Relaxed structures from a DFT study of SiH2(NEt2)2 adsorbed on dried amorphous SiO2, with strained, exposed Si and 1.4 free OH per nm²

They can include metastable forms and reference structures, such as a clean host or a free molecule. Learned potentials proposed many of the starting structures, and made any amorphous part.

A slab (C8H30N2O58Si30), relaxed in r2SCAN+rVV10 with the first 34 atoms held:
128
Lattice="12.0481 0 0 -0.1842 12.0409 0 0 0 34" pbc="T T F"
H 6.495 8.504 5
H 1.397 2.37 5.221
H 5.891 4.253 5.189
H 11.44 11.547 5.236
O 0.269 11.591 5.618
O 0.771 2.226 5.933
O 8.161 3.645 6.092
H 10.633 4.226 6.212
Si 6.606 3.958 6.436
Si 6.571 8.685 6.449
Si 0.771 0.764 6.654
O 7.192 10.182 6.744
H 2.94 4.14 6.884
Si 9.444 3.98 7.027
O 5.941 2.668 7.147
O 7.549 7.546 7.092
O 5.076 8.57 7.086
O 2.237 0.405 7.21
O 6.488 5.182 7.481
O 9.145 0.083 7.704
O 11.695 0.874 7.784
O 9.067 5.368 7.81
O 3.884 10.753 7.875
O 9.703 2.679 7.951
Si 7.654 6.183 7.968
Si 7.948 10.878 8
Si 3.326 0.06 8.346
Si 10.2 1.178 8.301
Si 4.285 9.267 8.312
O 8.806 9.659 8.647
O 2.967 8.441 8.835
O 6.863 11.426 9.101
O 5.329 9.28 9.562
O 2.308 11.819 9.685
Si 3.005 4.278 8.366
O 3.077 5.872 8.538
Si 5.364 2.489 8.63
O 4.486 1.139 8.657
O 4.368 3.69 9.02
O 1.777 3.613 9.221
O 6.695 2.582 9.534
O 7.374 6.419 9.545
Si 2.867 7.038 9.607
O 10.401 1.05 9.884
Si 9.165 9.506 10.24
O 1.417 6.789 10.294
O 10.657 10.037 10.524
O 9.191 3.188 10.737
O 4.102 7.122 10.668
Si 7.117 11.605 10.692
Si 7.708 2.527 10.77
Si 1.37 3.288 10.77
O 9.021 7.987 10.774
O 11.819 3.093 10.868
O 8.07 0.957 10.993
Si 10.481 2.198 11.028
Si 7.73 7.031 10.996
Si 5.043 8.428 10.954
O 8.07 10.37 11.076
Si 2.035 0.275 11.161
O 2.104 1.913 11.263
O 0.324 11.862 11.421
O 6.452 7.895 11.527
O 1.764 4.599 11.692
O 5.846 11.773 11.69
Si 1.202 6.14 11.768
Si 11.341 10.68 11.852
O 6.925 3.129 12.028
O 4.282 9.364 12.023
O 8.047 5.909 12.116
O 11.727 6.1 12.341
O 2.82 11.63 12.275
O 10.45 1.458 12.446
O 0.259 9.514 12.468
O 1.939 7.258 12.723
O 10.146 11.146 12.844
Si 3.603 10.424 13.037
Si 6.292 0.021 13.312
Si 9.419 0.466 13.399
Si 1.188 8.561 13.386
O 7.704 11.682 13.54
Si 7.327 2.75 13.554
Si 8.219 5.728 13.729
O 8.677 1.958 13.838
H 0.479 0.729 13.88
O 6.15 1.584 13.867
Si 11.382 6.349 13.931
O 2.446 9.546 13.88
O 4.844 11.137 13.901
O 9.784 6.061 14.109
O 7.61 4.254 14.193
O 0.034 7.807 14.337
H 6.466 6.938 14.389
O 7.409 6.869 14.552
H 8.986 9.795 14.631
H 11.219 2.734 14.73
H 11.283 10.697 14.805
H 3.153 1.762 14.92
H 11.842 4.399 14.89
O 0.127 5.302 14.893
Si 11.793 1.393 14.965
N 10.261 0.356 15.146
C 10.538 11.005 15.536
C 9.437 9.966 15.606
H 1.628 11.823 15.648
H 4.097 0.678 15.939
C 3.243 1.357 15.931
H 9.875 9.026 15.947
H 8.341 0.526 16.017
H 9.29 1.992 16.047
C 9.339 0.919 16.216
C 1.976 0.618 16.334
N 0.772 1.459 16.314
H 8.648 10.242 16.306
H 11.046 11.101 16.498
H 3.464 2.184 16.609
H 1.461 3.384 16.874
C 0.766 2.61 17.225
H 11.818 3.061 17.187
H 2.093 0.171 17.327
C 9.738 0.637 17.653
H 10.762 0.942 17.861
H 9.446 11.629 17.927
H 9.075 1.215 18.299
C 1.102 2.259 18.666
H 2.136 1.926 18.767
H 0.456 1.468 19.053
H 0.978 3.141 19.296

A slab (C8H30N2O58Si30), relaxed in r2SCAN+rVV10 with the first 34 atoms held:
128
Lattice="12.0481 0 0 -0.1842 12.0409 0 0 0 34" pbc="T T F"
H 6.495 8.504 5
H 1.397 2.37 5.221
H 5.891 4.253 5.189
H 11.44 11.547 5.236
O 0.269 11.591 5.618
O 0.771 2.226 5.933
O 8.161 3.645 6.092
H 10.633 4.226 6.212
Si 6.606 3.958 6.436
Si 6.571 8.685 6.449
Si 0.771 0.764 6.654
O 7.192 10.182 6.744
H 2.94 4.14 6.884
Si 9.444 3.98 7.027
O 5.941 2.668 7.147
O 7.549 7.546 7.092
O 5.076 8.57 7.086
O 2.237 0.405 7.21
O 6.488 5.182 7.481
O 9.145 0.083 7.704
O 11.695 0.874 7.784
O 9.067 5.368 7.81
O 3.884 10.753 7.875
O 9.703 2.679 7.951
Si 7.654 6.183 7.968
Si 7.948 10.878 8
Si 3.326 0.06 8.346
Si 10.2 1.178 8.301
Si 4.285 9.267 8.312
O 8.806 9.659 8.647
O 2.967 8.441 8.835
O 6.863 11.426 9.101
O 5.329 9.28 9.562
O 2.308 11.819 9.685
Si 3.005 4.278 8.366
O 3.078 5.872 8.538
Si 5.364 2.489 8.63
O 4.486 1.138 8.658
O 4.368 3.689 9.02
O 1.777 3.613 9.22
O 6.695 2.582 9.534
O 7.373 6.419 9.545
Si 2.867 7.038 9.607
O 10.402 1.051 9.884
Si 9.165 9.506 10.24
O 1.417 6.789 10.293
O 10.656 10.038 10.525
O 9.191 3.189 10.736
O 4.102 7.122 10.669
Si 7.117 11.605 10.691
Si 7.708 2.529 10.77
Si 1.37 3.289 10.769
O 9.021 7.988 10.774
O 11.819 3.094 10.867
O 8.07 0.958 10.992
Si 10.481 2.199 11.027
Si 7.73 7.032 10.996
Si 5.043 8.428 10.954
O 8.071 10.37 11.076
Si 2.035 0.276 11.161
O 2.105 1.914 11.262
O 0.324 11.863 11.42
O 6.452 7.895 11.528
O 1.765 4.6 11.69
O 5.847 11.773 11.691
Si 1.201 6.141 11.767
Si 11.341 10.682 11.852
O 6.925 3.13 12.027
O 4.283 9.364 12.023
O 8.047 5.909 12.115
O 11.727 6.101 12.34
O 2.821 11.631 12.275
O 10.449 1.46 12.445
O 0.26 9.516 12.468
O 1.939 7.26 12.721
O 10.147 11.148 12.845
Si 3.604 10.425 13.038
Si 6.293 0.022 13.312
Si 9.419 0.468 13.4
Si 1.188 8.562 13.386
O 7.705 11.683 13.541
Si 7.327 2.752 13.554
Si 8.219 5.729 13.728
O 8.677 1.96 13.838
H 0.48 0.745 13.869
O 6.15 1.585 13.867
Si 11.382 6.35 13.93
O 2.447 9.547 13.88
O 4.845 11.138 13.901
O 9.784 6.059 14.108
O 7.609 4.255 14.193
O 0.034 7.808 14.336
H 6.472 6.954 14.378
O 7.412 6.872 14.55
H 8.998 9.802 14.646
H 11.207 2.747 14.712
H 11.293 10.71 14.804
H 3.142 1.806 14.871
H 11.843 4.401 14.888
O 0.129 5.304 14.891
Si 11.793 1.411 14.952
N 10.268 0.367 15.144
C 10.552 11.019 15.538
C 9.454 9.978 15.618
H 1.645 11.862 15.636
H 4.107 0.747 15.895
C 3.246 1.415 15.886
H 8.351 0.529 16.026
H 9.291 2.002 16.043
H 9.896 9.041 15.961
C 9.348 0.93 16.218
C 1.991 0.667 16.31
N 0.778 1.494 16.295
H 8.667 10.256 16.322
H 11.065 11.122 16.496
H 3.463 2.254 16.551
H 1.453 3.43 16.835
C 0.768 2.652 17.197
H 11.815 3.094 17.163
H 2.123 0.232 17.307
C 9.758 0.657 17.654
H 10.781 0.971 17.854
H 9.475 11.65 17.933
H 9.095 1.234 18.301
C 1.118 2.315 18.639
H 2.155 1.993 18.735
H 0.481 1.523 19.036
H 0.991 3.202 19.262

A slab (C8H30N2O58Si30), relaxed in r2SCAN+rVV10 with the first 34 atoms held:
128
Lattice="12.0481 0 0 -0.1842 12.0409 0 0 0 34" pbc="T T F"
H 6.495 8.504 5
H 1.397 2.37 5.221
H 5.891 4.253 5.189
H 11.44 11.547 5.236
O 0.269 11.591 5.618
O 0.771 2.226 5.933
O 8.161 3.645 6.092
H 10.633 4.226 6.212
Si 6.606 3.958 6.436
Si 6.571 8.685 6.449
Si 0.771 0.764 6.654
O 7.192 10.182 6.744
H 2.94 4.14 6.884
Si 9.444 3.98 7.027
O 5.941 2.668 7.147
O 7.549 7.546 7.092
O 5.076 8.57 7.086
O 2.237 0.405 7.21
O 6.488 5.182 7.481
O 9.145 0.083 7.704
O 11.695 0.874 7.784
O 9.067 5.368 7.81
O 3.884 10.753 7.875
O 9.703 2.679 7.951
Si 7.654 6.183 7.968
Si 7.948 10.878 8
Si 3.326 0.06 8.346
Si 10.2 1.178 8.301
Si 4.285 9.267 8.312
O 8.806 9.659 8.647
O 2.967 8.441 8.835
O 6.863 11.426 9.101
O 5.329 9.28 9.562
O 2.308 11.819 9.685
Si 2.999 4.277 8.363
O 3.083 5.872 8.528
Si 5.361 2.491 8.629
O 4.488 1.137 8.657
O 4.358 3.685 9.022
O 1.764 3.619 9.212
O 6.693 2.597 9.529
O 7.381 6.42 9.545
Si 2.871 7.035 9.6
O 10.401 1.052 9.887
Si 9.161 9.521 10.247
O 1.418 6.781 10.279
O 10.639 10.076 10.565
O 9.193 3.191 10.736
O 4.107 7.115 10.661
Si 7.109 11.613 10.69
Si 7.707 2.537 10.764
Si 1.368 3.285 10.762
O 9.028 7.998 10.773
O 11.821 3.076 10.886
Si 5.05 8.42 10.95
O 8.06 0.966 10.984
Si 10.473 2.192 11.043
Si 7.741 7.035 10.994
O 8.059 10.376 11.081
Si 2.038 0.274 11.158
O 2.121 1.913 11.242
O 6.459 7.89 11.523
O 0.328 11.879 11.464
O 1.766 4.595 11.684
O 5.822 11.788 11.668
Si 1.2 6.137 11.754
Si 11.335 10.703 11.897
O 6.923 3.143 12.02
O 4.299 9.349 12.029
O 8.061 5.913 12.113
O 2.837 11.611 12.246
O 11.724 6.098 12.322
O 10.419 1.474 12.472
O 0.243 9.518 12.493
O 1.938 7.259 12.702
O 10.166 11.181 12.917
Si 3.607 10.412 13.028
Si 6.268 0.039 13.288
Si 9.396 0.486 13.44
Si 1.187 8.553 13.384
O 7.68 11.696 13.497
H 0.845 2.011 13.648
H 3.197 2.733 13.615
Si 7.302 2.769 13.552
Si 8.222 5.735 13.726
O 6.12 1.599 13.847
O 8.641 1.974 13.875
Si 11.39 6.326 13.918
O 2.45 9.536 13.868
O 4.834 11.147 13.892
H 1.896 0.679 14.068
O 9.791 6.044 14.107
O 7.582 4.274 14.189
O 0.051 7.776 14.336
C 1.53 1.648 14.42
H 6.485 6.966 14.391
O 7.429 6.892 14.544
H 9.26 9.715 14.492
C 2.695 2.613 14.576
H 10.816 2.822 14.697
H 2.349 3.593 14.91
H 11.83 4.365 14.862
O 0.141 5.258 14.85
H 11.366 10.998 14.956
N 10.003 0.342 15.295
H 3.439 2.239 15.281
C 9.631 9.847 15.505
N 0.749 1.459 15.647
C 10.511 11.078 15.623
Si 11.146 1.779 15.682
H 10.236 8.975 15.758
H 7.799 11.984 15.803
H 2.865 11.857 15.858
C 8.801 0.522 16.228
H 8.514 1.57 16.164
H 8.777 9.867 16.18
H 1.413 10.929 16.234
H 10.907 11.165 16.64
C 2.066 11.728 16.59
C 1.484 0.981 16.82
H 10.76 2.158 17.053
H 2.179 1.76 17.155
H 2.529 11.401 17.522
H 0.765 0.845 17.633
C 9.008 0.132 17.682
H 8.962 11.103 17.822
H 8.103 0.417 18.222
H 9.842 0.651 18.153

A slab (C8H30N2O58Si30), relaxed in r2SCAN+rVV10 with the first 34 atoms held:
128
Lattice="12.0481 0 0 -0.1842 12.0409 0 0 0 34" pbc="T T F"
H 6.495 8.504 5
H 1.397 2.37 5.221
H 5.891 4.253 5.189
H 11.44 11.547 5.236
O 0.269 11.591 5.618
O 0.771 2.226 5.933
O 8.161 3.645 6.092
H 10.633 4.226 6.212
Si 6.606 3.958 6.436
Si 6.571 8.685 6.449
Si 0.771 0.764 6.654
O 7.192 10.182 6.744
H 2.94 4.14 6.884
Si 9.444 3.98 7.027
O 5.941 2.668 7.147
O 7.549 7.546 7.092
O 5.076 8.57 7.086
O 2.237 0.405 7.21
O 6.488 5.182 7.481
O 9.145 0.083 7.704
O 11.695 0.874 7.784
O 9.067 5.368 7.81
O 3.884 10.753 7.875
O 9.703 2.679 7.951
Si 7.654 6.183 7.968
Si 7.948 10.878 8
Si 3.326 0.06 8.346
Si 10.2 1.178 8.301
Si 4.285 9.267 8.312
O 8.806 9.659 8.647
O 2.967 8.441 8.835
O 6.863 11.426 9.101
O 5.329 9.28 9.562
O 2.308 11.819 9.685
Si 2.986 4.284 8.366
O 3.058 5.878 8.546
Si 5.355 2.5 8.632
O 4.486 1.142 8.659
O 4.349 3.693 9.014
O 1.759 3.623 9.225
O 7.389 6.419 9.549
O 6.663 2.635 9.567
Si 2.864 7.044 9.619
O 10.425 1.048 9.877
Si 9.174 9.517 10.239
O 1.423 6.798 10.327
O 10.666 10.062 10.51
O 9.206 3.202 10.693
O 4.106 7.128 10.673
Si 7.127 11.615 10.687
Si 7.723 2.54 10.763
Si 1.376 3.295 10.78
O 9.036 7.998 10.775
O 8.08 0.97 10.937
O 11.828 3.084 10.907
Si 10.478 2.2 11.011
Si 7.749 7.035 11
Si 5.054 8.43 10.956
O 8.078 10.378 11.073
Si 2.048 0.286 11.163
O 2.128 1.924 11.26
O 6.464 7.892 11.526
O 0.333 11.898 11.459
O 1.783 4.601 11.704
O 5.863 11.8 11.691
Si 1.222 6.144 11.803
Si 11.363 10.682 11.843
O 4.307 9.373 12.03
O 7.023 3.106 12.082
O 8.077 5.92 12.127
O 2.848 11.645 12.265
O 10.376 1.446 12.415
O 11.759 6.087 12.4
O 0.318 9.516 12.394
O 1.963 7.264 12.754
O 10.168 11.114 12.853
Si 3.629 10.443 13.037
Si 6.32 0.038 13.311
Si 9.473 0.443 13.42
Si 1.21 8.59 13.374
O 7.74 11.699 13.499
Si 7.399 2.741 13.618
Si 8.253 5.744 13.743
O 6.193 1.591 13.893
O 2.463 9.576 13.877
O 4.871 11.155 13.899
O 8.716 1.92 14.019
H 1.131 2.472 14.017
Si 11.405 6.401 13.979
H 10.892 2.971 14.114
O 9.809 6.09 14.139
O 7.681 4.258 14.219
H 6.489 6.978 14.323
O 0.025 7.893 14.316
H 3.415 1.706 14.502
H 0.109 12.009 14.488
O 7.415 6.875 14.551
H 11.13 10.621 14.79
C 1.54 2.608 15.023
H 1.979 3.612 15.033
O 0.184 5.469 15.012
N 10.394 0.444 15.125
H 2.278 0.561 15.214
H -0.049 4.546 15.176
H 8.519 10.271 15.171
C 11.427 11.589 15.184
C 2.643 1.587 15.264
Si 10.866 2.264 15.393
H 8.515 0.635 16.048
N 0.407 2.564 15.971
C 9.402 0.02 16.194
H 3.123 1.729 16.235
C 8.856 10.585 16.157
H 9.934 2.719 16.443
H 0.916 10.821 16.427
H 9.68 9.939 16.459
C -0.002 11.398 16.557
H 8.035 10.418 16.857
H 0.445 0.29 17.044
H 9.824 0.285 17.167
H 2.37 4.149 17.204
H 11.401 10.826 17.223
C 0.753 2.705 17.385
H 0.783 4.875 17.453
H 1.412 1.887 17.705
C 1.418 4.032 17.725
H 11.878 2.601 17.963
H 1.621 4.073 18.796

A slab (C8H30N2O58Si30), relaxed in r2SCAN+rVV10 with the first 34 atoms held:
128
Lattice="12.0481 0 0 -0.1842 12.0409 0 0 0 34" pbc="T T F"
H 6.495 8.504 5
H 1.397 2.37 5.221
H 5.891 4.253 5.189
H 11.44 11.547 5.236
O 0.269 11.591 5.618
O 0.771 2.226 5.933
O 8.161 3.645 6.092
H 10.633 4.226 6.212
Si 6.606 3.958 6.436
Si 6.571 8.685 6.449
Si 0.771 0.764 6.654
O 7.192 10.182 6.744
H 2.94 4.14 6.884
Si 9.444 3.98 7.027
O 5.941 2.668 7.147
O 7.549 7.546 7.092
O 5.076 8.57 7.086
O 2.237 0.405 7.21
O 6.488 5.182 7.481
O 9.145 0.083 7.704
O 11.695 0.874 7.784
O 9.067 5.368 7.81
O 3.884 10.753 7.875
O 9.703 2.679 7.951
Si 7.654 6.183 7.968
Si 7.948 10.878 8
Si 3.326 0.06 8.346
Si 10.2 1.178 8.301
Si 4.285 9.267 8.312
O 8.806 9.659 8.647
O 2.967 8.441 8.835
O 6.863 11.426 9.101
O 5.329 9.28 9.562
O 2.308 11.819 9.685
Si 3.002 4.282 8.363
O 3.077 5.876 8.536
Si 5.359 2.492 8.63
O 4.486 1.139 8.655
O 4.364 3.693 9.017
O 1.774 3.616 9.215
O 7.373 6.419 9.542
O 6.672 2.586 9.562
Si 2.869 7.039 9.609
O 10.409 1.046 9.879
Si 9.158 9.515 10.248
O 1.419 6.787 10.295
O 10.631 10.074 10.578
O 9.19 3.197 10.689
O 4.108 7.121 10.666
Si 7.105 11.609 10.691
Si 7.713 2.528 10.774
Si 1.373 3.289 10.765
O 9.024 7.992 10.771
O 11.82 3.099 10.86
O 8.079 0.954 10.989
Si 10.479 2.215 10.996
Si 7.732 7.031 10.991
Si 5.048 8.427 10.956
O 8.055 10.371 11.082
Si 2.036 0.272 11.165
O 2.105 1.911 11.251
O 6.466 7.909 11.522
O 0.326 11.867 11.461
O 1.764 4.597 11.689
O 5.832 11.802 11.681
Si 1.201 6.138 11.77
Si 11.346 10.687 11.907
O 4.293 9.366 12.024
O 6.995 3.109 12.074
O 8.05 5.91 12.108
O 11.725 6.096 12.341
O 2.831 11.623 12.265
O 10.398 1.474 12.41
O 0.256 9.501 12.484
O 1.942 7.254 12.72
O 10.178 11.159 12.948
Si 3.605 10.419 13.039
Si 6.279 0.035 13.307
Si 9.384 0.484 13.323
Si 1.196 8.552 13.396
O 7.701 11.682 13.492
Si 7.37 2.737 13.611
Si 8.182 5.727 13.725
O 6.17 1.585 13.886
Si 11.355 6.352 13.925
O 2.453 9.54 13.879
O 4.848 11.14 13.897
H 1.708 1.725 13.986
O 8.708 1.924 13.962
O 9.742 6.146 14.088
O 7.664 4.242 14.221
H 0.753 0.26 14.261
O 0.051 7.782 14.345
H 7.27 7.666 14.359
O 7.192 6.725 14.529
C 1.215 1.121 14.75
H 10.106 0.311 14.811
H 11.451 2.269 14.767
H 11.663 4.4 14.94
O 0.031 5.264 14.894
H 8.089 9.701 15.326
H 1.984 0.753 15.432
C 0.162 1.939 15.485
H 0.623 2.838 15.907
H 10.901 9.34 15.859
H 8.876 8.349 16.161
C 8.194 9.19 16.289
Si 10.106 0.36 16.372
H -0.111 10.608 16.481
N 11.559 1.199 16.568
H 7.224 8.78 16.577
H 8.816 0.988 16.719
C 11.091 9.963 16.738
N 9.939 10.837 16.998
C 8.686 10.165 17.349
H 7.932 10.938 17.516
H 1.294 1.021 17.648
H 0.32 8.52 17.68
C 0.229 1.193 17.843
C 11.465 9.083 17.919
H 0.373 3.35 18.076
H 10.681 8.359 18.15
H 8.813 9.646 18.305
H 11.93 0.339 18.431
C 0.041 2.477 18.64
H 11.653 9.68 18.813
H 11.038 2.62 18.895
H 0.619 2.442 19.567

A slab (C8H30N2O58Si30), relaxed in r2SCAN+rVV10 with the first 34 atoms held:
128
Lattice="12.0481 0 0 -0.1842 12.0409 0 0 0 34" pbc="T T F"
H 6.495 8.504 5
H 1.397 2.37 5.221
H 5.891 4.253 5.189
H 11.44 11.547 5.236
O 0.269 11.591 5.618
O 0.771 2.226 5.933
O 8.161 3.645 6.092
H 10.633 4.226 6.212
Si 6.606 3.958 6.436
Si 6.571 8.685 6.449
Si 0.771 0.764 6.654
O 7.192 10.182 6.744
H 2.94 4.14 6.884
Si 9.444 3.98 7.027
O 5.941 2.668 7.147
O 7.549 7.546 7.092
O 5.076 8.57 7.086
O 2.237 0.405 7.21
O 6.488 5.182 7.481
O 9.145 0.083 7.704
O 11.695 0.874 7.784
O 9.067 5.368 7.81
O 3.884 10.753 7.875
O 9.703 2.679 7.951
Si 7.654 6.183 7.968
Si 7.948 10.878 8
Si 3.326 0.06 8.346
Si 10.2 1.178 8.301
Si 4.285 9.267 8.312
O 8.806 9.659 8.647
O 2.967 8.441 8.835
O 6.863 11.426 9.101
O 5.329 9.28 9.562
O 2.308 11.819 9.685
Si 3.085 4.308 8.332
O 3.14 5.9 8.506
Si 5.374 2.487 8.63
O 4.471 1.153 8.663
O 4.432 3.727 9.014
O 1.868 3.614 9.137
O 6.693 2.557 9.542
O 7.341 6.398 9.547
Si 2.864 7.035 9.588
O 10.433 1.142 9.893
O 1.386 6.775 10.21
Si 9.082 9.45 10.258
O 11.784 3.369 10.466
Si 1.343 3.35 10.644
O 10.536 10.037 10.59
O 9.125 3.233 10.721
O 4.061 7.129 10.686
Si 7.101 11.573 10.716
Si 7.709 2.436 10.764
O 8.96 7.93 10.79
O 8.133 0.883 10.904
Si 10.544 2.43 10.873
Si 7.664 6.967 11.03
Si 5.004 8.436 10.967
Si 1.941 0.302 11.1
O 7.99 10.296 11.116
O 1.942 1.935 11.2
O 0.246 11.847 11.264
O 6.404 7.875 11.543
O 1.75 4.607 11.624
Si 1.138 6.126 11.677
Si 11.322 10.704 11.826
O 5.888 11.739 11.797
O 4.202 9.391 12.006
O 6.915 2.841 12.089
O 7.949 5.816 12.134
O 11.66 6.059 12.232
O 2.628 11.596 12.233
O 10.865 1.967 12.377
O 0.154 9.497 12.455
O 1.843 7.233 12.661
O 10.317 11.44 12.882
Si 3.382 10.386 13
Si 1.057 8.5 13.35
Si 10.291 0.919 13.482
Si 7.471 2.402 13.549
Si 5.881 11.845 13.454
H 8.73 9.067 13.565
O 8.749 1.415 13.652
Si 8.197 5.469 13.727
Si 11.32 6.233 13.835
O 2.295 9.475 13.857
O 4.463 11.181 13.928
O 6.274 1.342 14.021
O 9.743 5.955 14.031
O 7.049 10.902 14.024
O 7.925 3.874 14.122
H 1.645 0.967 14.233
O -0.068 7.707 14.278
O -0.002 5.091 14.737
O 7.195 6.268 14.683
Si 8.121 9.859 14.658
H 5.45 8.932 14.859
H 11.86 11.219 14.87
N 11.032 0.995 14.987
H 0.922 5.22 14.958
H 7.362 7.203 14.98
C 1.445 0.722 15.278
C 0.056 0.114 15.432
H 10.24 2.899 15.376
H 9.159 10.609 15.404
H 2.216 0.027 15.619
N 7.319 8.777 15.771
H 1.542 1.642 15.858
C 10.649 2.05 15.928
C 5.85 8.815 15.868
H 5.516 7.831 16.219
H 10.026 8.545 16.302
H 11.549 2.433 16.42
H 9.296 6.941 16.423
H 8.717 1.251 16.478
H 5.648 10.891 16.47
H 11.745 11.886 16.482
H 4.208 9.909 16.735
C 5.299 9.904 16.778
C 9.363 7.918 16.902
C 9.64 1.572 16.965
C 7.985 8.538 17.064
H 10.028 0.726 17.535
H 7.347 7.856 17.636
H 8.062 9.466 17.647
H 9.399 2.372 17.669
H 5.594 9.744 17.816
H 9.833 7.792 17.879
